Relaxed point defects in RbKSn2O3 (P213)

Each is one defect in a periodic cell, named by the atoms that it adds and removes. Nearby atoms may have rearranged, and its site needn't be the most stable one. Unless it was free, the lattice is the bulk crystal's, which may come from another functional.

K in place of one O atom (K9O23Rb8Sn16, charge +3), loosely relaxed in r2SCAN+rVV10:
56
Lattice="8.44 8.44 0 8.44 0 -8.44 0 8.44 -8.44" pbc="T T T"
Sn 8.598 8.651 -16.754
Rb 14.837 14.78 -14.788
O 8.298 8.52 -14.729
Rb 10.579 10.613 -14.749
Sn 8.576 8.37 -12.695
O 10.59 8.614 -12.651
O 14.79 12.568 -12.669
Sn 16.828 12.726 -12.75
O 12.612 14.758 -12.739
O 8.435 6.345 -12.574
Sn 12.623 8.351 -12.592
Sn 12.759 12.7 -12.565
K 6.204 6.232 -10.678
Rb 6.256 10.616 -10.716
Rb 10.632 6.207 -10.644
O 4.282 8.432 -10.576
K 10.778 10.612 -10.649
O 12.739 8.433 -10.548
O 12.604 12.638 -10.527
Rb 14.7 10.668 -10.417
Rb 10.647 14.654 -10.445
Sn 8.508 8.56 -9.206
Sn 4.376 12.54 -8.608
O 6.404 12.753 -8.555
O 10.384 8.271 -8.489
Sn 4.211 8.496 -8.531
Sn 12.508 8.484 -8.533
Sn 12.695 12.57 -8.476
O 8.544 2.249 -8.382
O 6.299 4.295 -8.361
Sn 8.347 4.307 -8.374
O 2.161 8.347 -8.355
O 8.298 10.367 -8.396
O 4.296 10.525 -8.352
Sn 8.408 12.481 -8.398
O 12.587 10.516 -8.337
K 11.116 5.982 -6.459
K 6.335 2.138 -6.416
O 8.62 4.857 -6.373
K 6.298 10.735 -6.405
O 8.513 12.642 -6.366
Rb 6.06 6.288 -6.35
K 2.02 6.388 -6.282
K 8.832 7.647 -6.265
Rb 10.515 10.558 -6.331
O 6.317 4.138 -4.417
Sn 8.331 4.487 -4.357
O 4.113 6.304 -4.334
Sn 4.257 4.253 -4.245
Sn 12.459 8.359 -4.142
O 10.33 8.501 -4.083
O 8.121 6.547 -3.93
Sn 8.462 8.424 -3.311
O 4.18 4.126 -2.201
K 6.08 6.208 -2.133
K 2.258 2.174 -1.956

K in place of one O atom (K9O23Rb8Sn16, charge -1), loosely relaxed in r2SCAN+rVV10:
56
Lattice="8.44 8.44 0 8.44 0 -8.44 0 8.44 -8.44" pbc="T T T"
O 8.356 8.535 -14.755
Rb 10.462 10.552 -14.784
Rb 14.909 14.771 -14.824
O 12.775 14.814 -12.811
Sn 8.431 8.42 -12.7
O 10.517 8.569 -12.66
O 14.811 12.549 -12.669
Sn 16.866 12.729 -12.734
Sn 12.543 8.327 -12.608
Sn 12.802 12.787 -12.589
O 8.443 6.339 -12.529
K 10.925 10.672 -10.838
Rb 6.215 10.543 -10.669
K 6.288 6.323 -10.627
Rb 10.549 6.305 -10.561
O 4.144 8.433 -10.568
O 12.743 8.402 -10.561
Rb 14.751 10.592 -10.497
O 12.645 12.769 -10.543
Rb 10.51 14.724 -10.505
Sn 8.712 8.903 -9.348
Sn 4.135 8.454 -8.511
Sn 12.555 8.505 -8.514
Sn 4.396 12.541 -8.49
Sn 12.703 12.616 -8.498
O 6.434 12.653 -8.544
Sn 8.468 0.084 -8.437
O 8.443 2.174 -8.449
Sn 8.36 4.242 -8.424
O 6.307 4.3 -8.4
O 2.092 8.328 -8.355
O 12.613 10.565 -8.412
O 10.529 8.239 -8.324
O 4.221 10.51 -8.319
Sn 8.448 12.222 -8.318
O 8.238 10.242 -7.782
K 8.644 7.809 -6.526
K 6.416 2.135 -6.43
O 8.582 4.624 -6.399
K 10.956 6.132 -6.336
Rb 6.071 6.247 -6.3
K 1.936 6.472 -6.264
Rb 10.592 10.547 -6.267
O 8.6 12.803 -6.333
K 6.207 10.604 -6.223
O 10.493 8.346 -4.456
O 6.291 4.123 -4.329
Sn 8.335 4.467 -4.341
O 4.074 6.274 -4.321
Sn 12.53 8.409 -4.174
Sn 4.232 4.238 -4.138
O 8.164 6.492 -4.078
Sn 8.556 8.536 -3.574
O 4.156 4.196 -2.086
K 6.236 6.266 -2.105
K 2.198 2.111 -1.881

K in place of one O atom (K9O23Rb8Sn16, charge +2, atomic moments summing to 0.5 μB), relaxed in r2SCAN+rVV10:
56
Lattice="8.44 8.44 0 8.44 0 -8.44 0 8.44 -8.44" pbc="T T T"
Sn 8.547 8.614 -16.798
O 8.278 8.518 -14.75
Rb 10.553 10.595 -14.771
Rb 14.833 14.786 -14.772
Sn 8.523 8.399 -12.691
O 10.551 8.612 -12.673
Sn 16.843 12.745 -12.748
O 12.677 14.749 -12.722
O 8.407 6.358 -12.561
Sn 12.576 8.368 -12.576
O 14.809 12.533 -12.644
Sn 12.786 12.684 -12.546
Rb 6.271 10.618 -10.698
K 6.235 6.255 -10.64
Rb 10.578 6.258 -10.607
O 4.278 8.436 -10.57
K 10.723 10.624 -10.631
O 12.664 8.44 -10.526
O 12.608 12.63 -10.512
Rb 10.636 14.706 -10.492
Rb 14.709 10.624 -10.421
Sn 8.505 8.68 -9.09
O 8.561 10.638 -8.666
Sn 4.37 12.529 -8.6
O 6.395 12.769 -8.569
Sn 4.18 8.481 -8.522
Sn 12.485 8.492 -8.5
Sn 12.679 12.574 -8.457
O 8.522 2.232 -8.441
Sn 8.34 4.275 -8.359
O 10.386 8.258 -8.363
O 2.13 8.379 -8.386
Sn 8.429 12.694 -8.423
O 6.289 4.298 -8.346
O 4.342 10.51 -8.35
O 12.586 10.523 -8.309
K 6.341 2.138 -6.404
K 11.228 5.923 -6.437
K 6.385 10.726 -6.446
O 8.503 12.663 -6.368
O 8.647 4.68 -6.328
Rb 6.03 6.276 -6.314
K 1.998 6.442 -6.268
K 8.893 7.366 -6.297
Rb 10.469 10.54 -6.335
O 6.276 4.134 -4.395
Sn 8.298 4.433 -4.299
O 4.087 6.309 -4.307
Sn 4.214 4.253 -4.233
O 10.39 8.437 -4.181
Sn 12.496 8.358 -4.147
O 8.135 6.492 -3.923
Sn 8.472 8.45 -3.471
O 4.142 4.124 -2.188
K 6.085 6.249 -2.134
K 2.235 2.128 -1.955

K in place of one Sn atom (K9O24Rb8Sn15, charge -1), loosely relaxed in r2SCAN+rVV10:
56
Lattice="8.44 8.44 0 8.44 0 -8.44 0 8.44 -8.44" pbc="T T T"
Sn 8.496 8.493 -16.817
O 8.339 8.478 -14.766
Rb 10.483 10.484 -14.834
Rb 14.764 14.68 -14.662
K 12.461 12.465 -12.863
O 12.524 14.985 -12.935
O 14.975 12.382 -12.793
Sn 8.473 8.376 -12.707
O 8.438 6.346 -12.553
Sn 12.579 8.403 -12.563
O 10.532 8.602 -12.611
K 5.995 5.999 -10.884
Rb 10.547 6.334 -10.555
Rb 14.689 10.661 -10.555
Rb 10.664 14.763 -10.635
O 4.324 8.429 -10.528
O 12.76 8.42 -10.528
Rb 6.322 10.547 -10.539
K 10.646 10.446 -10.374
O 12.396 12.524 -10.347
O 8.479 2.108 -8.55
O 8.492 10.56 -8.565
O 6.354 4.326 -8.451
Sn 12.63 8.437 -8.467
Sn 4.174 8.479 -8.503
Sn 4.321 12.583 -8.485
O 6.361 12.772 -8.481
Sn 8.382 4.171 -8.396
O 2.11 8.33 -8.397
O 10.563 8.315 -8.389
Sn 8.513 8.51 -8.361
Sn 12.71 12.534 -8.395
Sn 8.424 12.628 -8.437
O 4.265 10.537 -8.278
O 12.756 10.451 -8.188
K 6.417 2.182 -6.381
K 6.51 10.644 -6.435
O 8.681 12.759 -6.426
O 8.599 4.263 -6.34
Rb 6.342 6.325 -6.331
O 8.332 8.492 -6.313
Rb 10.547 10.551 -6.331
K 2.058 6.418 -6.247
K 10.446 6.512 -6.233
Sn 8.39 4.312 -4.297
O 4.222 6.363 -4.299
Sn 8.437 8.416 -4.25
Sn 8.485 12.704 -4.345
O 6.349 4.145 -4.237
Sn 4.286 4.295 -4.151
Sn 12.535 8.493 -4.166
O 8.418 6.352 -4.109
O 10.45 8.693 -4.115
K 6.262 6.275 -2.177
O 4.127 4.204 -2.085
K 2.186 2.06 -2.019

Sn in place of one O atom (K8O23Rb8Sn17, charge +2), loosely relaxed in r2SCAN+rVV10:
56
Lattice="8.44 8.44 0 8.44 0 -8.44 0 8.44 -8.44" pbc="T T T"
O 8.379 8.422 -14.848
Rb 10.572 10.575 -14.739
Rb 14.805 14.849 -14.746
Sn 8.525 8.426 -12.778
O 12.565 14.884 -12.793
Sn 8.382 4.36 -12.677
O 10.582 8.544 -12.712
O 14.777 12.734 -12.555
Sn 12.735 12.881 -12.554
O 8.459 6.391 -12.499
K 11.035 10.686 -10.907
Rb 10.636 6.205 -10.601
K 6.311 6.305 -10.58
Rb 6.323 10.553 -10.555
O 4.326 8.428 -10.501
O 12.697 8.363 -10.549
Rb 14.775 10.591 -10.529
O 12.585 12.817 -10.523
Rb 10.543 14.759 -10.481
Sn 9.062 8.803 -9.319
O 8.576 2.087 -8.578
O 6.371 4.225 -8.487
Sn 12.674 8.508 -8.509
Sn 4.307 8.617 -8.486
Sn 4.298 12.649 -8.496
Sn 12.749 12.591 -8.505
O 6.359 12.814 -8.461
Sn 8.416 4.142 -8.353
Sn 0.255 8.496 -8.395
O 12.611 10.556 -8.449
Sn 8.342 12.415 -8.285
O 2.342 8.237 -8.241
O 10.641 8.278 -8.151
O 4.24 10.612 -8.242
O 8.044 10.275 -8.02
Sn 7.22 8.474 -7.283
K 6.442 2.083 -6.435
O 8.503 4.181 -6.292
Rb 10.521 10.533 -6.308
O 8.48 12.744 -6.296
Rb 6.114 5.823 -6.18
K 10.455 6.346 -6.249
K 2.039 6.356 -6.217
K 6.067 11.083 -6.153
Sn 8.365 4.231 -4.253
O 4.13 6.198 -4.277
O 6.317 3.988 -4.172
O 8.33 6.318 -4.151
Sn 4.169 8.254 -4.163
O 10.408 8.558 -4.154
Sn 4.246 4.143 -4.102
Sn 8.383 8.332 -4.113
Sn 12.507 8.454 -4.115
K 6.215 6.19 -2.162
O 4.124 4.105 -2.073
K 2.181 2.086 -2.021

Sn in place of one O atom (K8O23Rb8Sn17, charge +4), loosely relaxed in r2SCAN+rVV10:
56
Lattice="8.44 8.44 0 8.44 0 -8.44 0 8.44 -8.44" pbc="T T T"
Sn 8.587 8.559 -16.745
Rb 14.684 14.825 -14.772
O 8.244 8.561 -14.684
Rb 10.519 10.578 -14.736
O 8.621 6.071 -12.991
Sn 8.615 8.112 -12.761
O 10.577 8.519 -12.657
O 14.756 12.541 -12.725
O 12.563 14.7 -12.716
Sn 4.213 8.269 -12.457
Sn 12.625 8.491 -12.457
Sn 12.661 12.672 -12.55
Rb 6.087 10.631 -10.756
K 6.144 6.008 -10.666
Rb 10.646 6.172 -10.696
K 10.672 10.604 -10.563
O 12.582 12.573 -10.513
O 4.418 8.238 -10.433
O 12.546 8.395 -10.398
Rb 14.728 10.523 -10.402
Rb 10.612 14.693 -10.376
Sn 8.284 8.248 -9.494
O 7.894 10.187 -8.757
O 8.535 2.147 -8.501
Sn 4.328 4.14 -8.468
O 4.14 10.626 -8.451
Sn 8.418 4.202 -8.37
O 6.366 4.306 -8.427
Sn 12.345 8.525 -8.401
Sn 4.213 8.569 -8.429
Sn 8.265 12.346 -8.408
O 2.167 8.306 -8.314
O 10.06 8.698 -8.34
O 12.7 10.517 -8.256
O 6.326 12.794 -8.336
Sn 8.537 9.456 -6.896
K 6.5 2.248 -6.372
O 8.479 11.528 -6.449
O 8.622 4.366 -6.331
K 2.312 6.424 -6.298
Rb 6.443 6.388 -6.321
K 5.763 10.791 -6.291
K 10.551 6.348 -6.21
Rb 11.19 10.719 -5.947
Sn 8.464 4.359 -4.29
O 4.374 6.498 -4.302
Sn 8.333 12.482 -4.326
O 6.444 4.236 -4.227
Sn 4.435 4.48 -4.15
O 8.502 6.43 -4.115
O 10.595 8.632 -4.094
Sn 8.612 8.398 -3.85
O 4.233 4.332 -2.116
K 6.282 6.332 -2.078
K 2.232 2.13 -1.959
Sn 4.25 4.228 -0.087

Sn in place of one O atom (K8O23Rb8Sn17, charge -2), loosely relaxed in r2SCAN+rVV10:
56
Lattice="8.44 8.44 0 8.44 0 -8.44 0 8.44 -8.44" pbc="T T T"
Sn 8.497 8.457 -16.82
Rb 10.491 10.499 -14.775
Rb 14.786 14.809 -14.771
O 8.326 8.54 -14.721
Sn 8.43 12.528 -12.757
Sn 8.409 8.354 -12.673
Sn 12.552 8.408 -12.661
O 12.713 14.753 -12.655
O 8.352 6.295 -12.608
O 10.448 8.508 -12.574
O 14.736 12.614 -12.628
Sn 12.692 12.717 -12.571
Sn 4.315 8.356 -12.487
Rb 14.838 10.432 -10.683
K 6.365 6.218 -10.636
Rb 10.481 6.377 -10.627
O 12.783 8.33 -10.59
Rb 6.318 10.573 -10.563
O 12.538 12.442 -10.56
K 10.629 10.36 -10.499
O 4.418 8.368 -10.427
Rb 10.826 14.686 -10.307
O 8.548 10.637 -8.777
O 6.289 12.857 -8.681
O 8.502 2.076 -8.582
O 6.422 4.248 -8.617
Sn 12.627 8.383 -8.534
Sn 12.826 12.443 -8.538
Sn 8.376 12.657 -8.492
Sn 8.47 4.12 -8.443
O 10.585 8.342 -8.4
Sn 4.183 8.598 -8.394
O 4.084 10.677 -8.448
O 2.119 8.321 -8.346
Sn 8.458 8.569 -8.345
O 12.853 10.423 -8.314
K 5.856 11.342 -6.528
O 8.448 12.849 -6.452
K 6.47 2.127 -6.429
O 8.554 4.267 -6.389
Rb 6.267 6.115 -6.446
Rb 10.606 10.537 -6.358
K 1.946 6.443 -6.221
K 10.465 6.468 -6.147
Sn 7.504 9.1 -5.674
O 4.156 6.342 -4.451
Sn 8.349 12.628 -4.396
O 6.344 4.175 -4.261
Sn 4.279 4.296 -4.297
O 10.769 8.511 -4.225
O 8.904 5.985 -3.861
Sn 8.811 8.101 -3.573
O 4.014 4.195 -2.278
K 6.288 6.26 -2.335
K 2.211 2.026 -2.06
Sn 4.206 4.29 -0.269

Sn in place of one O atom (K8O23Rb8Sn17, charge +1, atomic moments summing to 0.6 μB), loosely relaxed in r2SCAN+rVV10:
56
Lattice="8.44 8.44 0 8.44 0 -8.44 0 8.44 -8.44" pbc="T T T"
Sn 8.521 8.503 -16.832
O 8.334 8.453 -14.808
Rb 10.525 10.544 -14.791
Rb 14.794 14.841 -14.743
O 12.574 14.869 -12.812
Sn 8.376 4.365 -12.678
Sn 8.531 8.437 -12.748
O 10.595 8.546 -12.734
O 14.766 12.738 -12.552
O 8.46 6.396 -12.488
Sn 12.714 12.874 -12.545
K 10.993 10.655 -10.868
Rb 10.674 6.187 -10.621
K 6.292 6.331 -10.552
O 12.724 8.375 -10.572
Rb 14.768 10.606 -10.56
O 4.323 8.412 -10.511
Rb 6.335 10.502 -10.493
O 12.547 12.824 -10.518
Rb 10.503 14.793 -10.501
Sn 9.095 8.673 -9.236
O 8.476 2.11 -8.574
O 6.345 4.286 -8.506
Sn 4.18 8.474 -8.458
Sn 12.772 8.513 -8.528
O 12.64 10.56 -8.461
Sn 4.286 12.562 -8.511
Sn 12.728 12.603 -8.498
O 6.355 12.747 -8.457
Sn 8.389 4.157 -8.371
O 2.129 8.321 -8.389
O 4.238 10.525 -8.265
Sn 8.366 12.444 -8.287
O 10.769 8.229 -8.162
O 8.268 10.316 -8.023
Sn 7.428 8.591 -7.051
K 6.43 2.122 -6.412
O 8.489 4.201 -6.312
K 2.019 6.416 -6.257
Rb 10.587 10.518 -6.302
O 8.483 12.778 -6.296
Rb 6.119 5.904 -6.217
K 10.452 6.37 -6.248
K 6.013 11.113 -6.183
Sn 8.365 4.253 -4.271
O 4.136 6.194 -4.282
O 6.324 3.988 -4.179
Sn 4.185 8.258 -4.181
O 10.467 8.56 -4.158
Sn 4.103 0.008 -4.111
Sn 4.261 4.132 -4.122
O 8.319 6.322 -4.126
Sn 8.425 8.364 -4.111
K 6.235 6.189 -2.161
O 4.126 4.064 -2.092
K 2.164 2.005 -1.984

Sn in place of one O atom (K8O23Rb8Sn17, charge +3, atomic moments summing to 0.6 μB), loosely relaxed in r2SCAN+rVV10:
56
Lattice="8.44 8.44 0 8.44 0 -8.44 0 8.44 -8.44" pbc="T T T"
Sn 8.554 8.575 -16.849
O 8.266 8.51 -14.823
Rb 10.478 10.548 -14.751
Rb 14.686 14.791 -14.797
O 8.585 6.047 -13.063
Sn 8.484 8.119 -12.835
O 10.491 8.468 -12.694
O 14.713 12.528 -12.698
O 12.597 14.736 -12.708
Sn 12.527 8.464 -12.453
Sn 12.641 12.703 -12.537
Sn 4.228 8.312 -12.446
Rb 10.611 6.093 -10.808
K 6.197 6.069 -10.659
Rb 6.216 10.604 -10.672
K 10.629 10.607 -10.56
O 12.562 12.596 -10.5
O 4.456 8.254 -10.427
O 12.401 8.396 -10.392
Rb 14.691 10.536 -10.42
Rb 10.605 14.718 -10.407
Sn 8.486 8.232 -9.347
O 8.301 10.339 -8.799
O 8.53 2.185 -8.548
Sn 4.325 4.147 -8.46
Sn 8.413 4.23 -8.374
O 6.361 4.329 -8.439
O 2.137 8.325 -8.403
Sn 4.186 8.549 -8.427
Sn 12.388 8.513 -8.383
O 4.146 10.609 -8.429
O 6.35 12.741 -8.396
O 12.705 10.522 -8.253
Sn 8.333 12.43 -8.306
O 10.156 8.578 -8.029
Sn 8.466 9.423 -6.85
K 6.514 2.228 -6.371
O 8.382 11.576 -6.373
O 8.614 4.346 -6.331
Rb 6.411 6.398 -6.319
K 2.248 6.459 -6.33
K 5.72 10.775 -6.251
K 10.564 6.36 -6.195
Rb 11.153 10.723 -5.96
Sn 8.473 4.386 -4.289
O 4.373 6.474 -4.279
Sn 8.301 12.477 -4.334
O 6.456 4.208 -4.223
Sn 4.446 4.443 -4.161
O 8.482 6.461 -4.161
O 10.605 8.633 -4.024
Sn 8.606 8.439 -3.867
O 4.246 4.275 -2.132
K 6.275 6.323 -2.102
K 2.245 2.135 -1.961
Sn 4.278 4.209 -0.105

Sn in place of one O atom (K8O23Rb8Sn17, charge -1, atomic moments summing to 0.6 μB), loosely relaxed in r2SCAN+rVV10:
56
Lattice="8.44 8.44 0 8.44 0 -8.44 0 8.44 -8.44" pbc="T T T"
Sn 8.519 8.46 -16.8
Rb 10.512 10.505 -14.775
Rb 14.782 14.816 -14.776
O 8.334 8.528 -14.713
Sn 8.429 12.544 -12.753
Sn 8.441 8.359 -12.676
O 12.673 14.758 -12.656
O 8.386 6.293 -12.598
Sn 12.556 8.387 -12.633
O 10.488 8.512 -12.599
O 14.727 12.619 -12.627
Sn 4.292 8.359 -12.504
Sn 12.679 12.722 -12.549
K 6.335 6.227 -10.623
Rb 10.498 6.363 -10.629
O 12.784 8.327 -10.575
Rb 14.829 10.452 -10.65
Rb 6.308 10.576 -10.568
O 4.371 8.378 -10.451
K 10.643 10.382 -10.506
O 12.548 12.452 -10.539
Rb 10.809 14.659 -10.281
O 8.555 10.612 -8.766
O 6.292 12.853 -8.681
O 8.515 2.075 -8.571
O 6.419 4.249 -8.585
Sn 12.614 8.386 -8.524
O 4.088 10.674 -8.451
Sn 12.824 12.448 -8.516
Sn 8.366 12.636 -8.484
Sn 8.468 4.118 -8.427
O 10.566 8.336 -8.411
Sn 8.469 8.539 -8.44
Sn 4.19 8.601 -8.415
O 2.14 8.307 -8.322
O 12.834 10.424 -8.304
K 5.847 11.358 -6.517
K 6.468 2.121 -6.428
O 8.568 4.276 -6.376
Rb 6.283 6.112 -6.435
Rb 10.58 10.551 -6.389
O 8.418 12.782 -6.438
K 1.969 6.426 -6.229
K 10.472 6.451 -6.174
Sn 7.533 9.086 -5.749
O 4.182 6.335 -4.45
Sn 8.332 12.671 -4.382
O 6.353 4.171 -4.267
Sn 4.291 4.286 -4.298
O 10.739 8.568 -4.29
O 8.836 6.03 -3.862
Sn 8.844 8.102 -3.567
O 4.021 4.193 -2.282
K 6.294 6.25 -2.313
K 2.217 2.041 -2.051
Sn 4.21 4.283 -0.274

Sn in place of one Rb atom (K8O24Rb7Sn17, charge +1), loosely relaxed in r2SCAN+rVV10:
56
Lattice="8.44 8.44 0 8.44 0 -8.44 0 8.44 -8.44" pbc="T T T"
Sn 10.076 10.489 -15.014
O 8.528 8.887 -14.754
Rb 14.722 14.774 -14.769
Sn 16.763 12.789 -12.762
O 12.59 14.733 -12.787
O 8.332 6.419 -12.673
Sn 8.467 8.456 -12.656
O 14.726 12.543 -12.732
Sn 12.542 8.422 -12.587
O 10.489 8.583 -12.562
Sn 12.667 12.675 -12.607
Sn 12.561 16.773 -12.569
K 6.201 6.24 -10.643
Rb 10.522 6.36 -10.574
Rb 14.756 10.567 -10.559
Rb 10.548 14.734 -10.567
O 4.263 8.333 -10.519
O 12.742 8.429 -10.539
K 10.612 10.497 -10.455
Rb 6.247 10.559 -10.523
O 12.59 12.62 -10.542
O 8.45 10.585 -8.559
O 8.833 2.174 -8.466
Sn 4.128 8.475 -8.477
Sn 12.57 8.488 -8.495
Sn 4.21 12.559 -8.515
Sn 12.733 12.571 -8.506
Sn 8.482 0.092 -8.39
O 6.374 4.205 -8.412
O 2.051 8.289 -8.363
O 10.521 8.322 -8.389
Sn 8.479 8.537 -8.352
O 4.164 10.513 -8.426
Sn 8.314 12.628 -8.389
O 6.26 12.761 -8.433
Sn 8.393 4.238 -8.34
O 12.665 10.535 -8.314
K 6.315 10.621 -6.411
O 8.53 12.735 -6.352
K 6.259 2.19 -6.342
O 8.659 3.849 -6.287
Rb 6.303 6.337 -6.308
O 8.281 8.508 -6.307
Rb 10.492 10.554 -6.336
K 2.039 6.412 -6.225
K 10.492 6.382 -6.25
O 6.294 4.119 -4.3
O 8.45 6.264 -4.253
O 4.154 6.359 -4.344
Sn 8.479 8.332 -4.279
Sn 8.342 4.227 -4.221
Sn 4.233 4.309 -4.171
O 10.52 8.532 -4.203
K 6.18 6.254 -2.199
K 2.242 2.035 -2.132
O 4.095 4.23 -2.128

Sn in place of one K atom (K7O24Rb8Sn17, charge +1), loosely relaxed in r2SCAN+rVV10:
56
Lattice="8.44 8.44 0 8.44 0 -8.44 0 8.44 -8.44" pbc="T T T"
Sn 8.52 8.509 -16.76
Rb 10.562 10.54 -14.762
O 8.327 8.52 -14.723
Rb 14.803 14.764 -14.744
O 12.5 14.709 -12.871
Sn 8.443 4.28 -12.681
O 8.648 6.288 -12.684
Sn 8.532 8.338 -12.68
Sn 12.615 8.352 -12.583
O 10.579 8.602 -12.603
Sn 12.561 16.784 -12.622
Sn 12.7 12.735 -12.529
O 14.795 12.897 -12.209
O 4.101 8.485 -10.597
Rb 6.318 10.488 -10.579
Rb 10.423 14.865 -10.558
Sn 6.135 5.857 -10.521
Rb 10.613 6.342 -10.54
O 12.8 8.372 -10.537
K 10.585 10.43 -10.478
Rb 14.79 10.486 -10.545
O 12.7 13.111 -10.454
O 6.403 4.476 -8.787
Sn 4.165 8.456 -8.558
O 8.472 10.55 -8.604
O 8.427 2.127 -8.537
Sn 12.629 8.52 -8.506
O 12.712 10.607 -8.493
Sn 4.312 12.544 -8.531
O 6.354 12.784 -8.53
Sn 4.322 4.176 -8.41
Sn 8.489 4.163 -8.415
O 10.592 8.37 -8.412
Sn 8.528 8.496 -8.402
O 2.122 8.332 -8.326
O 4.299 10.499 -8.319
Sn 8.374 12.577 -8.318
K 6.387 10.516 -6.467
K 6.442 2.132 -6.355
O 8.456 4.285 -6.388
Rb 6.343 6.352 -6.352
O 8.307 8.476 -6.36
Rb 10.525 10.532 -6.37
K 2.077 6.428 -6.251
K 10.438 6.442 -6.305
O 8.302 12.512 -6.254
O 6.315 4.071 -4.284
Sn 8.349 4.325 -4.332
O 4.192 6.302 -4.337
Sn 8.479 8.411 -4.323
O 10.526 8.536 -4.304
Sn 4.268 4.253 -4.173
O 8.334 6.364 -4.135
K 6.251 6.237 -2.193
K 2.173 2.013 -2.065
O 4.112 4.145 -2.129

One O vacancy (K16O47Rb16Sn32, charge +1, atomic moments summing to 0.5 μB), relaxed in r2SCAN+rVV10:
111
Lattice="8.44 -8.44 -8.44 8.44 8.44 -8.44 8.44 -8.44 8.44" pbc="T T T"
O 16.783 0.047 -14.757
K 18.9 -2.032 -14.694
Sn 12.724 -4.177 -12.616
O 16.838 -2.102 -12.546
O 20.994 -4.28 -10.558
O 12.557 -4.249 -10.575
K 14.69 -2.181 -10.64
O 12.719 -0.03 -10.578
Rb 14.762 2.115 -10.553
O 12.552 4.171 -10.573
Rb 14.773 -6.321 -10.523
K 10.629 2.035 -10.487
K 19.046 -6.421 -10.438
Sn 12.613 -8.373 -8.495
Sn 21.064 -8.388 -8.456
Sn 12.722 -4.27 -8.535
O 14.778 -4.111 -8.476
Sn 12.605 0.039 -8.519
Sn 12.731 4.134 -8.533
Sn 8.528 -8.357 -8.361
O 16.865 -6.378 -8.405
Sn 8.402 -4.258 -8.394
Sn 16.813 -4.287 -8.37
O 10.563 -0.111 -8.409
Sn 8.522 0.082 -8.367
Sn 8.401 4.174 -8.392
O 18.987 -8.549 -8.309
O 12.686 -6.318 -8.335
O 21.144 -6.344 -8.307
O 12.698 2.087 -8.344
Sn 16.985 -8.377 -8.136
K 6.436 -6.241 -6.407
K 14.721 -6.141 -6.399
K 6.417 2.186 -6.414
Rb 10.539 -6.331 -6.334
Rb 19.067 -6.222 -6.324
O 8.546 -4.167 -6.347
O 16.971 -4.164 -6.338
Rb 6.344 -2.11 -6.322
Rb 14.764 -2.094 -6.314
K 10.468 -2.025 -6.252
O 8.335 0.046 -6.317
O 16.772 0.051 -6.318
Rb 10.544 2.099 -6.339
O 8.546 4.258 -6.342
Rb 6.359 6.319 -6.329
Sn 16.961 -8.488 -4.521
O 21.061 -10.557 -4.353
O 12.597 -10.584 -4.326
Sn 8.495 -8.491 -4.271
O 18.954 -8.329 -4.259
O 6.322 -4.318 -4.266
O 14.748 -4.31 -4.258
Sn 8.367 -4.141 -4.3
Sn 16.79 -4.131 -4.289
O 12.604 -2.111 -4.313
Sn 8.491 -0.05 -4.265
O 6.323 4.111 -4.257
Sn 8.369 4.291 -4.297
Sn 12.694 -12.634 -4.162
O 16.804 -10.479 -4.21
Sn 21.029 -8.514 -4.178
O 10.542 -8.335 -4.176
Sn 4.28 -4.158 -4.175
Sn 12.697 -4.158 -4.157
O 10.534 0.117 -4.16
Sn 12.578 -8.533 -4.138
O 8.399 -2.095 -4.095
O 16.832 -2.088 -4.101
Sn 4.144 -0.062 -4.145
Sn 12.573 -0.066 -4.115
K 14.679 -10.636 -2.198
Rb 18.971 -10.527 -2.161
K 6.231 -2.199 -2.21
K 14.686 -2.18 -2.177
Rb 14.767 -14.762 -2.099
Rb 10.547 -10.548 -2.108
O 12.771 -8.491 -2.098
Rb 14.768 -6.329 -2.113
O 12.552 -4.261 -2.117
Rb 2.124 -2.095 -2.118
Rb 10.552 -2.096 -2.097
O 4.332 -0.031 -2.099
O 12.723 -0.039 -2.059
K 10.633 -6.414 -2.031
K 2.186 2.037 -2.037
O 16.933 -14.749 -0.117
Sn 12.755 -12.729 -0.078
O 14.793 -12.552 -0.059
Sn 12.613 -8.399 -0.05
O 8.481 -6.314 -0.117
O 16.934 -6.315 -0.128
Sn 12.753 -4.305 -0.078
O 6.338 -4.118 -0.059
O 14.793 -4.121 -0.054
O 10.565 -8.542 0.047
Sn 8.381 -4.268 0.036
O 2.134 -0.102 0.048
Sn 8.521 -8.363 0.078
O 12.715 -6.35 0.109
K 6.396 -6.262 2.018
Rb 10.542 -6.34 2.091
O 8.539 -4.161 2.088
Rb 6.247 -2.193 2.103
K 10.619 -2.206 2.146
K 10.472 -10.453 2.197
O 12.622 -10.55 4.109
Sn 8.346 -4.126 4.12
Sn 8.493 -8.477 4.168
O 6.312 -4.315 4.166
O 10.539 -8.327 4.26
